Relaxed crystal structures

Ca4Rh7Bi6 (Im-3m), relaxed in r2SCAN:
{"group": "Im-3m", "cell": {"a": 8.947}, "sites": [["Ca", "8c", 0.25, 0.25, 0.25], ["Rh", "2a", 0, 0, 0], ["Rh", "12d", 0.25, 0, 0.5], ["Bi", "12e", 0.3166, 0, 0]]}

LiRhBi (P4/nmm), relaxed in r2SCAN:
{"group": "P4/nmm", "origin": 2, "cell": {"a": 4.217, "c": 6.503}, "sites": [["Li", "2c", 0.25, 0.25, 0.2651], ["Rh", "2a", 0.75, 0.25, 0], ["Bi", "2c", 0.25, 0.25, 0.7335]]}

SrRhBi2 (Immm), relaxed in r2SCAN:
{"group": "Immm", "cell": {"a": 4.895, "b": 9.853, "c": 18.269}, "sites": [["Sr", "4g", 0, 0.2398, 0], ["Sr", "4i", 0, 0, 0.2063], ["Rh", "8l", 0, 0.2478, 0.348], ["Bi", "4i", 0, 0, 0.4163], ["Bi", "4j", 0.5, 0, 0.0836], ["Bi", "8l", 0, 0.336, 0.1992]]}

La4Rh7Bi6 (Im-3m), relaxed in r2SCAN:
{"group": "Im-3m", "cell": {"a": 9.157}, "sites": [["La", "8c", 0.25, 0.25, 0.25], ["Rh", "2a", 0, 0, 0], ["Rh", "12d", 0.25, 0, 0.5], ["Bi", "12e", 0.3199, 0, 0]]}

NiRhBi2 (P-3m1), relaxed in r2SCAN:
{"group": "P-3m1", "cell": {"a": 4.147, "c": 5.416}, "sites": [["Ni", "1a", 0, 0, 0], ["Rh", "1b", 0, 0, 0.5], ["Bi", "2d", "1/3", "2/3", 0.2427]]}
